Relaxed structures: Cmcm V2B3(111) on P-3m1 SnS2(0001)

3 cells of V2B3(111) on 10 of SnS2(0001), with [11-2] along [5-4-10]; the film is strained by −0.1% and −0.7% in the plane and +0.3% along its normal. The learned potential PET-MAD placed the film on the substrate, for up to three pairs of terminations. DFT then relaxed up to 6 Å on each side of the interface, with the rest of the substrate held and the rest of the film rigid, and the same atoms of each slab alone.

The interface (90 B, 80 S, 40 Sn and 60 V atoms), relaxed in r2SCAN+rVV10:
270
Lattice="-1.832 9.5192 0 -10.9918 -6.3461 0 0 0 48" pbc="T T F"
S -9.158 -5.286 7.37
S -10.99 -2.113 7.37
S -7.326 -2.113 7.37
S -3.662 -2.113 7.37
S -9.158 1.06 7.37
S -5.494 1.06 7.37
S -1.83 1.06 7.37
S -7.326 4.234 7.37
S -3.662 4.233 7.37
S -1.83 7.407 7.37
Sn -10.99 -6.343 8.834
Sn -9.158 -3.17 8.834
Sn -5.494 -3.17 8.834
Sn -10.99 0.003 8.834
Sn -7.326 0.003 8.834
Sn -3.662 0.003 8.834
Sn -9.158 3.176 8.834
Sn -5.494 3.176 8.834
Sn -1.83 3.176 8.834
Sn -3.662 6.349 8.834
S -10.992 -4.228 10.297
S -7.328 -4.228 10.297
S -9.16 -1.055 10.297
S -5.496 -1.055 10.297
S -1.832 -1.055 10.297
S -10.992 2.118 10.297
S -7.328 2.118 10.297
S -3.664 2.118 10.297
S -5.496 5.292 10.297
S -1.832 5.292 10.297
S -9.16 -5.288 13.294
S -10.992 -2.115 13.294
S -7.328 -2.115 13.294
S -3.664 -2.115 13.294
S -9.16 1.058 13.294
S -5.496 1.058 13.294
S -1.832 1.058 13.294
S -7.328 4.231 13.294
S -3.664 4.231 13.294
S -1.832 7.404 13.294
Sn -9.16 -3.173 14.758
Sn -5.496 -3.173 14.758
Sn -10.992 0 14.758
Sn -7.328 0 14.758
Sn -3.664 0 14.758
Sn 0 0 14.758
Sn -9.16 3.173 14.758
Sn -5.496 3.173 14.758
Sn -1.832 3.173 14.758
Sn -3.664 6.346 14.758
S -10.992 -4.231 16.222
S -7.328 -4.231 16.222
S -9.16 -1.058 16.222
S -5.496 -1.058 16.222
S -1.832 -1.058 16.222
S -10.992 2.115 16.222
S -7.328 2.115 16.222
S -3.664 2.115 16.222
S -5.496 5.288 16.222
S -1.832 5.288 16.222
S -9.16 -5.288 19.222
S -10.992 -2.115 19.222
S -7.328 -2.115 19.222
S -3.664 -2.115 19.222
S -9.16 1.058 19.222
S -5.496 1.058 19.222
S -1.832 1.058 19.222
S -7.328 4.231 19.222
S -3.664 4.231 19.222
S -1.832 7.404 19.222
Sn -9.16 -3.173 20.686
Sn -5.496 -3.173 20.686
Sn -10.992 0 20.686
Sn -7.328 0 20.686
Sn -3.664 0 20.686
Sn 0 0 20.686
Sn -9.16 3.173 20.686
Sn -5.496 3.173 20.686
Sn -1.832 3.173 20.686
Sn -3.664 6.346 20.686
S -10.992 -4.231 22.15
S -7.328 -4.231 22.15
S -9.16 -1.058 22.15
S -5.496 -1.058 22.15
S -1.832 -1.058 22.15
S -10.992 2.115 22.15
S -7.328 2.115 22.15
S -3.664 2.115 22.15
S -5.496 5.288 22.15
S -1.832 5.288 22.15
S -11.009 4.096 24.884
S -1.81 7.355 24.935
S -10.786 -2.159 25.009
S -3.73 -2.003 25.027
S -1.816 0.944 25.087
S -3.573 4.216 25.098
S -7.371 4.275 25.146
S -7.294 -1.939 25.316
S -9.132 1.08 25.461
S -5.476 1.135 25.679
Sn -1.673 3.123 26.151
Sn -3.685 6.471 26.431
Sn -12.676 3.067 26.491
Sn -9.088 -3.339 26.635
Sn -5.441 -3.099 26.622
Sn -11.12 -0.123 26.575
Sn -9.269 3.393 26.652
Sn -3.491 -0.096 26.797
Sn -5.546 3.485 26.766
Sn -7.403 0.056 26.924
S -0.702 2.813 28.339
S -8.57 -1.482 28.495
S -7.114 2.039 28.74
S -3.824 2.563 29.089
S -10.185 1.013 29.332
S -2.33 5.502 29.277
S -5.535 -0.541 29.36
S -6.214 4.977 29.849
S -10.622 4.337 30.046
S -3.292 8.572 30.043
B -6.945 -0.192 30.544
V -1.77 3.563 30.514
V -9.13 -0.686 30.614
V -5.427 1.494 30.567
B -10.588 -2.221 30.67
B -3.179 1.919 30.672
V -8.14 1.797 30.767
V -11.684 -0.28 30.868
B -6.596 3.505 30.889
V -4.385 3.978 30.872
B -2.855 5.618 31.013
B -10.243 1.426 31.075
B -10.187 -5.169 31.216
B -2.856 -0.938 31.217
B -11.005 -3.696 31.441
B -6.44 -3.001 31.417
V -8.736 -3.329 31.527
B -7.341 -1.616 31.461
V -5.09 -1.208 31.546
B -3.648 0.533 31.52
V -1.405 0.884 31.549
B -7.912 3.637 32.002
B -4.206 5.807 32.048
B -11.578 1.553 32.086
B -12.379 3.031 32.246
V -10.127 3.348 32.231
B -8.706 5.128 32.214
V -6.476 5.465 32.196
B -5.086 7.245 32.196
V -2.801 7.588 32.236
B -8.604 -1.359 32.698
V -7.106 0.261 32.731
B -4.949 0.75 32.67
B -1.276 2.87 32.671
V -10.786 -1.844 32.793
V -3.452 2.39 32.766
V -6.096 2.723 32.919
B -11.91 0.127 33.048
V -9.746 0.588 32.985
B -8.24 2.233 33.007
B -4.585 4.366 33.014
V -2.408 4.828 32.971
B -8.135 -4.262 33.424
B -4.464 -2.147 33.442
B -0.811 -0.023 33.434
V -10.409 -4.576 33.551
B -8.991 -2.786 33.65
V -6.737 -2.462 33.576
B -5.334 -0.667 33.65
V -3.082 -0.351 33.55
B -1.665 1.452 33.651
B -9.535 2.409 34.186
B -5.886 4.529 34.171
B -2.217 6.639 34.196
V -11.796 2.099 34.291
V -8.132 4.206 34.274
V -4.472 6.326 34.279
B -10.392 3.891 34.38
B -6.73 6.011 34.393
B -3.07 8.121 34.379
B -10.289 -2.606 34.812
B -6.631 -0.481 34.801
B -2.965 1.627 34.805
V -8.787 -0.972 34.889
V -5.126 1.14 34.873
V -1.466 3.255 34.883
V -11.428 -0.646 35.075
B -9.915 0.99 35.145
V -7.764 1.477 35.066
B -6.257 3.098 35.123
V -4.103 3.593 35.061
B -2.591 5.215 35.143
B -9.82 -5.511 35.548
B -6.156 -3.395 35.548
B -2.493 -1.28 35.548
V -8.411 -3.715 35.647
V -4.747 -1.6 35.647
V -1.083 0.515 35.647
B -10.67 -4.034 35.746
B -7.006 -1.919 35.746
B -3.342 0.197 35.746
B -11.219 1.17 36.288
B -7.555 3.285 36.288
B -3.891 5.401 36.288
V -9.819 2.971 36.383
V -6.156 5.086 36.383
V -2.492 7.201 36.383
B -12.066 2.646 36.483
B -8.402 4.761 36.483
B -4.739 6.877 36.483
B -8.293 -1.739 36.909
B -4.629 0.376 36.909
B -0.965 2.492 36.909
V -10.457 -2.226 36.992
V -6.793 -0.11 36.992
V -3.129 2.005 36.992
B -11.592 -0.249 37.243
V -9.431 0.229 37.176
B -7.928 1.866 37.243
V -5.767 2.344 37.176
B -4.264 3.982 37.243
V -2.103 4.46 37.176
B -9.659 4.884 37.64
B -5.996 7 37.64
B -2.332 9.115 37.64
V -10.078 -4.962 37.716
V -6.414 -2.847 37.716
V -2.75 -0.731 37.716
B -8.681 -3.155 37.857
B -5.017 -1.04 37.857
B -1.353 1.075 37.857
V -11.488 1.73 38.446
B -9.236 2.029 38.389
V -7.824 3.845 38.446
B -5.572 4.144 38.389
V -4.16 5.961 38.446
B -1.908 6.26 38.389
B -10.097 3.518 38.589
B -6.433 5.634 38.589
B -2.769 7.749 38.589
V -8.421 -1.349 39.041
V -4.757 0.766 39.041
V -1.093 2.881 39.041
B -9.936 -2.96 39.142
B -6.272 -0.845 39.142
B -2.608 1.271 39.142
V -11.09 -0.968 39.23
V -7.426 1.147 39.23
V -3.762 3.263 39.23
B -9.559 0.602 39.472
B -5.895 2.717 39.472
B -2.231 4.833 39.472
V -8.019 -4.106 39.735
V -4.355 -1.991 39.735
V -0.691 0.125 39.735
B -10.367 -4.402 39.921
B -6.703 -2.286 39.921
B -3.039 -0.171 39.921
B -11.318 3.701 39.965
B -7.654 5.816 39.965
B -3.99 7.931 39.965
V -9.458 2.642 40.427
V -5.794 4.757 40.427
V -2.13 6.872 40.427
B -10.934 0.822 40.468
B -7.271 2.937 40.468
B -3.607 5.053 40.468
B -11.763 2.234 40.673
B -8.099 4.349 40.673
B -4.435 6.464 40.673

The strained slab of Cmcm V2B3(111) alone (90 B and 60 V atoms), relaxed in r2SCAN+rVV10:
150
Lattice="-1.832 9.5192 0 -10.9918 -6.3461 0 0 0 24" pbc="T T F"
B -10.586 -2.167 6.971
B -6.922 -0.052 6.971
B -3.258 2.063 6.971
V -9.116 -0.6 7.115
V -5.452 1.515 7.115
V -1.789 3.631 7.115
V -11.723 -0.33 7.285
B -10.164 1.313 7.287
V -8.059 1.785 7.285
B -6.5 3.428 7.287
V -4.395 3.9 7.285
B -2.836 5.544 7.287
B -10.06 -5.109 7.714
B -10.949 -3.699 7.677
B -6.396 -2.993 7.714
B -7.285 -1.584 7.677
B -2.732 -0.878 7.714
B -3.621 0.531 7.678
V -8.743 -3.295 7.891
V -5.079 -1.179 7.891
V -1.415 0.936 7.891
B -11.549 1.54 8.291
B -7.886 3.655 8.291
B -4.222 5.771 8.291
B -12.389 3.003 8.463
B -8.725 5.118 8.463
B -5.061 7.234 8.463
V -10.136 3.319 8.562
V -6.472 5.434 8.562
V -2.808 7.549 8.562
V -10.758 -1.851 9.148
B -8.565 -1.378 9.054
V -7.094 0.264 9.148
B -4.901 0.738 9.054
V -3.43 2.38 9.148
B -1.237 2.853 9.054
V -9.732 0.58 9.326
V -6.068 2.695 9.326
V -2.404 4.81 9.326
B -11.894 0.134 9.385
B -8.23 2.25 9.385
B -4.566 4.365 9.385
B -8.11 -4.269 9.759
B -4.446 -2.153 9.759
B -0.782 -0.038 9.759
V -10.388 -4.588 9.913
V -6.724 -2.473 9.913
V -3.06 -0.358 9.913
B -8.971 -2.797 10.001
B -5.307 -0.681 10.001
B -1.643 1.434 10.001
B -9.536 2.406 10.529
B -5.872 4.522 10.529
B -2.208 6.637 10.529
V -11.79 2.085 10.628
V -8.127 4.2 10.628
V -4.463 6.316 10.628
B -10.385 3.884 10.714
B -6.721 6 10.714
B -3.057 8.115 10.714
B -10.266 -2.612 11.169
V -8.771 -0.987 11.243
B -6.602 -0.497 11.169
V -5.107 1.128 11.243
B -2.938 1.619 11.169
V -1.443 3.244 11.243
V -11.411 -0.652 11.419
V -7.747 1.464 11.419
V -4.083 3.579 11.419
B -9.902 0.98 11.493
B -6.238 3.096 11.493
B -2.574 5.211 11.493
B -9.801 -5.52 11.898
B -6.137 -3.404 11.898
B -2.473 -1.289 11.898
V -8.392 -3.725 11.997
V -4.728 -1.609 11.997
V -1.064 0.506 11.997
B -10.65 -4.043 12.096
B -6.987 -1.928 12.096
B -3.323 0.188 12.096
B -11.2 1.161 12.639
B -7.536 3.276 12.639
B -3.872 5.391 12.639
V -9.8 2.961 12.733
V -6.137 5.077 12.733
V -2.473 7.192 12.733
B -12.047 2.637 12.834
B -8.383 4.752 12.834
B -4.719 6.867 12.834
V -10.438 -2.235 13.342
B -8.274 -1.748 13.259
V -6.774 -0.12 13.342
B -4.61 0.367 13.259
V -3.11 1.996 13.342
B -0.946 2.483 13.259
V -9.412 0.22 13.527
V -5.748 2.335 13.527
V -2.084 4.45 13.527
B -11.573 -0.258 13.593
B -7.909 1.857 13.593
B -4.245 3.973 13.593
B -9.64 4.875 13.991
B -5.976 6.991 13.991
B -2.312 9.106 13.991
V -10.059 -4.971 14.066
V -6.395 -2.856 14.066
V -2.731 -0.74 14.066
B -8.662 -3.165 14.208
B -4.998 -1.049 14.208
B -1.334 1.066 14.208
B -9.217 2.02 14.739
B -5.553 4.135 14.739
B -1.889 6.25 14.739
V -11.469 1.721 14.796
V -7.805 3.836 14.796
V -4.141 5.952 14.796
B -10.078 3.509 14.939
B -6.414 5.625 14.939
B -2.75 7.74 14.939
V -8.402 -1.359 15.391
V -4.738 0.757 15.391
V -1.074 2.872 15.391
B -9.917 -2.969 15.492
B -6.253 -0.854 15.492
B -2.589 1.262 15.492
V -11.071 -0.977 15.58
V -7.407 1.138 15.58
V -3.743 3.253 15.58
B -9.54 0.593 15.823
B -5.876 2.708 15.823
B -2.212 4.823 15.823
V -8 -4.115 16.085
V -4.336 -2 16.085
V -0.672 0.116 16.085
B -10.348 -4.411 16.271
B -6.684 -2.296 16.271
B -3.02 -0.18 16.271
B -11.298 3.691 16.315
B -7.634 5.807 16.315
B -3.97 7.922 16.315
B -10.915 0.813 16.818
V -9.439 2.632 16.777
B -7.251 2.928 16.818
V -5.775 4.748 16.777
B -3.588 5.043 16.818
V -2.111 6.863 16.777
B -11.744 2.224 17.023
B -8.079 4.34 17.023
B -4.416 6.455 17.023

The interface (90 B, 80 S, 40 Sn and 60 V atoms), relaxed in r2SCAN+rVV10:
270
Lattice="-1.832 9.5192 0 -10.9918 -6.3461 0 0 0 48" pbc="T T F"
S -9.158 -5.286 7.39
S -10.99 -2.113 7.39
S -7.326 -2.113 7.39
S -3.662 -2.113 7.39
S -9.158 1.06 7.39
S -5.494 1.06 7.39
S -1.83 1.06 7.39
S -7.326 4.234 7.39
S -3.662 4.233 7.39
S -1.83 7.407 7.39
Sn -10.99 -6.343 8.854
Sn -9.158 -3.17 8.854
Sn -5.494 -3.17 8.854
Sn -10.99 0.003 8.854
Sn -7.326 0.003 8.854
Sn -3.662 0.003 8.854
Sn -9.158 3.176 8.854
Sn -5.494 3.176 8.854
Sn -1.83 3.176 8.854
Sn -3.662 6.349 8.854
S -10.992 -4.228 10.317
S -7.328 -4.228 10.317
S -9.16 -1.055 10.317
S -5.496 -1.055 10.317
S -1.832 -1.055 10.317
S -10.992 2.118 10.317
S -7.328 2.118 10.317
S -3.664 2.118 10.317
S -5.496 5.292 10.317
S -1.832 5.292 10.317
S -9.16 -5.288 13.314
S -10.992 -2.115 13.314
S -7.328 -2.115 13.314
S -3.664 -2.115 13.314
S -9.16 1.058 13.314
S -5.496 1.058 13.314
S -1.832 1.058 13.314
S -7.328 4.231 13.314
S -3.664 4.231 13.314
S -1.832 7.404 13.314
Sn -9.16 -3.173 14.778
Sn -5.496 -3.173 14.778
Sn -10.992 0 14.778
Sn -7.328 0 14.778
Sn -3.664 0 14.778
Sn 0 0 14.778
Sn -9.16 3.173 14.778
Sn -5.496 3.173 14.778
Sn -1.832 3.173 14.778
Sn -3.664 6.346 14.778
S -10.992 -4.231 16.242
S -7.328 -4.231 16.242
S -9.16 -1.058 16.242
S -5.496 -1.058 16.242
S -1.832 -1.058 16.242
S -10.992 2.115 16.242
S -7.328 2.115 16.242
S -3.664 2.115 16.242
S -5.496 5.288 16.242
S -1.832 5.288 16.242
S -9.16 -5.288 19.242
S -10.992 -2.115 19.242
S -7.328 -2.115 19.242
S -3.664 -2.115 19.242
S -9.16 1.058 19.242
S -5.496 1.058 19.242
S -1.832 1.058 19.242
S -7.328 4.231 19.242
S -3.664 4.231 19.242
S -1.832 7.404 19.242
Sn -9.16 -3.173 20.706
Sn -5.496 -3.173 20.706
Sn -10.992 0 20.706
Sn -7.328 0 20.706
Sn -3.664 0 20.706
Sn 0 0 20.706
Sn -9.16 3.173 20.706
Sn -5.496 3.173 20.706
Sn -1.832 3.173 20.706
Sn -3.664 6.346 20.706
S -10.992 -4.231 22.17
S -7.328 -4.231 22.17
S -9.16 -1.058 22.17
S -5.496 -1.058 22.17
S -1.832 -1.058 22.17
S -10.992 2.115 22.17
S -7.328 2.115 22.17
S -3.664 2.115 22.17
S -5.496 5.288 22.17
S -1.832 5.288 22.17
S -7.28 -2.083 24.88
S -10.997 -2.036 25.022
S -9.132 1.089 24.982
S -5.407 1.104 25.036
S -10.973 4.194 24.997
S -1.775 1.127 25.069
S -7.224 4.358 25.408
S -3.682 4.31 25.636
S -5.355 7.45 25.596
S -1.852 7.363 25.654
Sn -9.074 -3.133 26.353
Sn -7.259 -0.012 26.384
Sn -9.177 3.143 26.502
Sn -10.946 -6.129 26.643
Sn -3.604 0.28 26.642
Sn -10.711 -0.079 26.665
Sn -1.614 3.166 26.667
Sn -5.643 -2.986 26.8
Sn -5.574 3.034 26.917
Sn -3.675 6.308 27.103
S -5.552 5.448 28.608
S -2.133 5.905 29.197
S -10.933 2.211 29.303
S -9.12 5.066 29.41
S -11.234 -4.068 29.699
S -1.708 -0.62 29.716
S -8.338 -1.754 29.798
S -4.99 -0.119 29.858
S -7.468 2.247 29.87
S -3.172 2.958 30.006
B -7.765 5.195 30.618
B -3.29 5.851 30.703
B -4.233 7.33 30.711
B -11.531 3.091 30.818
B -6.938 3.703 30.829
V -9.311 3.316 30.936
V -5.576 5.543 30.865
V -1.864 7.647 30.875
B -10.685 1.482 31.007
B -1.6 2.806 31.048
V -10.362 -2.974 31.415
B -9.008 -1.34 31.416
V -6.788 -0.933 31.423
B -5.378 0.706 31.439
V -3.217 1.101 31.354
V -7.803 -3.392 31.537
B -5.619 -2.943 31.606
V -0.503 0.818 31.555
B -9.325 -5.032 31.677
V -4.178 -1.304 31.71
B -2.035 -0.835 31.752
B -5.719 3.61 31.994
B -2.063 5.705 31.99
B -9.407 1.425 32.07
V -3.501 3.947 32.147
B -1.202 4.247 32.144
V -7.176 1.81 32.23
B -4.928 2.129 32.248
V -10.811 -0.318 32.294
B -8.534 0.02 32.308
B -9.841 4.318 32.823
B -6.198 6.413 32.845
B -2.521 8.537 32.846
V -7.585 4.636 32.933
V -11.259 2.511 32.972
B -9.007 2.827 33.041
B -5.334 4.944 33.021
V -3.94 6.757 32.952
B -1.685 7.053 33.017
B -10.948 -2.309 33.426
B -3.599 1.932 33.376
V -1.446 2.427 33.401
V -8.764 -1.808 33.546
B -7.256 -0.187 33.464
V -5.1 0.297 33.542
V -9.792 -4.259 33.688
V -6.136 -2.166 33.702
V -2.464 -0.036 33.712
B -7.629 -3.78 33.762
B -3.979 -1.686 33.813
B -0.306 0.464 33.762
B -11.405 0.602 34.183
B -7.732 2.721 34.179
B -4.073 4.838 34.173
V -1.829 5.15 34.244
V -9.127 0.925 34.291
V -5.474 3.044 34.265
B -3.215 3.357 34.337
B -10.556 -0.877 34.386
B -6.879 1.241 34.398
B -11.834 3.447 34.939
B -8.167 5.553 34.938
B -4.498 7.667 34.945
V -9.581 3.76 35.04
V -5.911 5.87 35.042
V -2.247 7.993 35.047
B -10.99 1.971 35.139
B -7.322 4.087 35.132
B -3.659 6.194 35.14
B -1.921 3.169 35.512
V -10.764 -2.688 35.608
B -9.257 -1.064 35.555
V -7.089 -0.57 35.629
B -5.581 1.058 35.554
V -3.421 1.556 35.597
V -8.112 -3.028 35.81
V -4.449 -0.913 35.81
V -0.784 1.203 35.81
B -9.619 -4.649 35.885
B -5.955 -2.534 35.885
B -2.291 -0.418 35.885
B -9.722 1.85 36.277
B -6.058 3.966 36.277
B -2.394 6.081 36.277
V -11.131 0.06 36.369
V -7.467 2.176 36.369
V -3.803 4.291 36.369
B -8.876 0.372 36.474
B -5.212 2.487 36.474
B -1.548 4.603 36.474
B -10.162 4.682 37.047
B -6.498 6.797 37.047
B -2.834 8.913 37.047
V -11.565 2.89 37.144
V -7.901 5.005 37.144
V -4.237 7.121 37.144
B -9.316 3.21 37.242
B -5.652 5.325 37.242
B -1.988 7.44 37.242
B -11.247 -1.918 37.64
B -7.583 0.197 37.64
B -3.919 2.313 37.64
V -9.08 -1.44 37.728
V -5.416 0.675 37.728
V -1.752 2.791 37.728
V -10.115 -3.896 37.89
V -6.451 -1.781 37.89
V -2.787 0.334 37.89
B -7.932 -3.426 37.987
B -4.268 -1.31 37.987
B -0.604 0.805 37.987
B -11.703 1.001 38.379
V -9.46 1.302 38.434
B -8.039 3.117 38.379
V -5.796 3.418 38.434
B -4.375 5.232 38.379
V -2.132 5.533 38.434
B -10.852 -0.494 38.573
B -7.189 1.622 38.573
B -3.525 3.737 38.573
V -9.916 4.104 39.198
V -6.252 6.219 39.198
V -2.588 8.335 39.198
B -10.346 -5.696 39.276
B -6.682 -3.581 39.276
B -3.018 -1.466 39.276
B -11.349 2.354 39.495
B -7.685 4.47 39.495
B -4.021 6.585 39.495
V -11.1 -2.31 39.772
V -7.436 -0.195 39.772
V -3.772 1.921 39.772
V -8.487 -2.658 39.911
B -9.591 -0.685 39.881
V -4.823 -0.543 39.911
B -5.927 1.43 39.881
V -1.159 1.573 39.911
B -2.263 3.545 39.881
B -9.973 -4.211 40.057
B -6.309 -2.095 40.057
B -2.645 0.02 40.057
V -11.481 0.389 40.413
V -7.817 2.505 40.413
V -4.153 4.62 40.413
B -9.992 2.214 40.476
B -6.328 4.329 40.476
B -2.664 6.444 40.476
B -9.183 0.787 40.648
B -5.519 2.902 40.648
B -1.855 5.018 40.648

The strained slab of Cmcm V2B3(111) alone (90 B and 60 V atoms), relaxed in r2SCAN+rVV10:
150
Lattice="-1.832 9.5192 0 -10.9918 -6.3461 0 0 0 23.04" pbc="T T F"
B -11.543 3.031 6.567
B -7.879 5.146 6.567
B -4.215 7.261 6.567
B -10.741 1.604 6.732
B -7.077 3.719 6.732
B -3.413 5.835 6.732
V -9.259 3.419 6.804
V -5.596 5.534 6.804
V -1.931 7.65 6.804
B -8.922 -1.499 7.166
B -5.258 0.617 7.166
B -1.594 2.732 7.166
B -9.314 -5.006 7.303
V -10.405 -3.049 7.304
B -5.65 -2.891 7.303
V -6.741 -0.934 7.304
B -1.986 -0.775 7.303
V -3.077 1.181 7.304
V -7.804 -3.399 7.455
V -4.14 -1.284 7.455
V -0.476 0.832 7.455
B -9.371 1.447 7.689
B -5.707 3.563 7.689
B -2.043 5.678 7.689
B -8.542 -0.009 7.934
B -4.878 2.107 7.934
B -1.214 4.222 7.934
V -10.803 -0.31 7.998
V -7.139 1.806 7.998
V -3.475 3.921 7.998
B -9.871 4.314 8.646
B -6.207 6.429 8.646
B -2.543 8.545 8.646
V -11.262 2.518 8.786
B -9.023 2.811 8.833
V -7.598 4.634 8.786
B -5.359 4.926 8.833
V -3.934 6.749 8.786
B -1.695 7.041 8.833
B -10.952 -2.283 9.24
B -7.288 -0.167 9.24
B -3.624 1.948 9.24
V -8.766 -1.81 9.34
V -5.102 0.306 9.34
V -1.438 2.421 9.34
V -9.796 -4.259 9.504
V -6.132 -2.143 9.504
V -2.468 -0.028 9.504
B -7.632 -3.786 9.597
B -3.968 -1.671 9.597
B -0.304 0.445 9.597
B -11.397 0.606 9.972
B -7.733 2.721 9.972
B -4.069 4.837 9.972
V -9.141 0.93 10.075
V -5.477 3.045 10.075
V -1.813 5.161 10.075
B -10.547 -0.866 10.173
B -6.883 1.25 10.173
B -3.219 3.365 10.173
B -11.834 3.442 10.762
V -9.578 3.76 10.844
B -8.17 5.558 10.762
V -5.914 5.875 10.844
B -4.506 7.673 10.762
V -2.25 7.99 10.844
B -10.989 1.968 10.948
B -7.326 4.084 10.948
B -3.662 6.199 10.948
V -10.755 -2.678 11.428
B -9.256 -1.054 11.355
V -7.091 -0.562 11.428
B -5.592 1.061 11.355
V -3.427 1.553 11.428
B -1.928 3.177 11.355
V -8.116 -3.023 11.62
V -4.452 -0.907 11.62
V -0.788 1.208 11.62
B -9.623 -4.644 11.694
B -5.959 -2.528 11.694
B -2.295 -0.413 11.694
B -9.726 1.856 12.087
B -6.062 3.971 12.087
B -2.398 6.086 12.087
V -11.134 0.066 12.178
V -7.47 2.181 12.178
V -3.806 4.297 12.178
B -8.88 0.377 12.284
B -5.216 2.492 12.284
B -1.552 4.608 12.284
B -10.165 4.687 12.857
B -6.501 6.803 12.857
B -2.837 8.918 12.857
V -11.568 2.895 12.953
V -7.904 5.011 12.953
V -4.24 7.126 12.953
B -9.319 3.215 13.051
B -5.655 5.33 13.051
B -1.992 7.446 13.051
B -11.251 -1.913 13.45
B -7.587 0.203 13.45
B -3.923 2.318 13.45
V -9.083 -1.435 13.538
V -5.419 0.681 13.538
V -1.755 2.796 13.538
V -10.118 -3.891 13.7
V -6.455 -1.775 13.7
V -2.791 0.34 13.7
B -7.935 -3.42 13.797
B -4.271 -1.305 13.797
B -0.607 0.811 13.797
B -11.707 1.007 14.188
V -9.464 1.308 14.244
B -8.043 3.122 14.188
V -5.8 3.423 14.244
B -4.379 5.237 14.188
V -2.136 5.539 14.244
B -10.856 -0.488 14.382
B -7.192 1.627 14.382
B -3.528 3.743 14.382
V -9.919 4.109 15.008
V -6.255 6.225 15.008
V -2.591 8.34 15.008
B -10.35 -5.691 15.085
B -6.686 -3.576 15.085
B -3.022 -1.46 15.085
B -11.352 2.36 15.305
B -7.688 4.475 15.305
B -4.024 6.591 15.305
V -11.104 -2.304 15.582
V -7.44 -0.189 15.582
V -3.776 1.926 15.582
V -8.49 -2.653 15.721
B -9.594 -0.68 15.691
V -4.826 -0.537 15.721
B -5.93 1.435 15.691
V -1.162 1.578 15.721
B -2.266 3.551 15.691
B -9.976 -4.205 15.867
B -6.312 -2.09 15.867
B -2.648 0.025 15.867
V -11.484 0.395 16.223
V -7.821 2.51 16.223
V -4.157 4.625 16.223
B -9.995 2.219 16.285
B -6.331 4.334 16.285
B -2.667 6.45 16.285
B -9.186 0.792 16.458
B -5.522 2.908 16.458
B -1.858 5.023 16.458
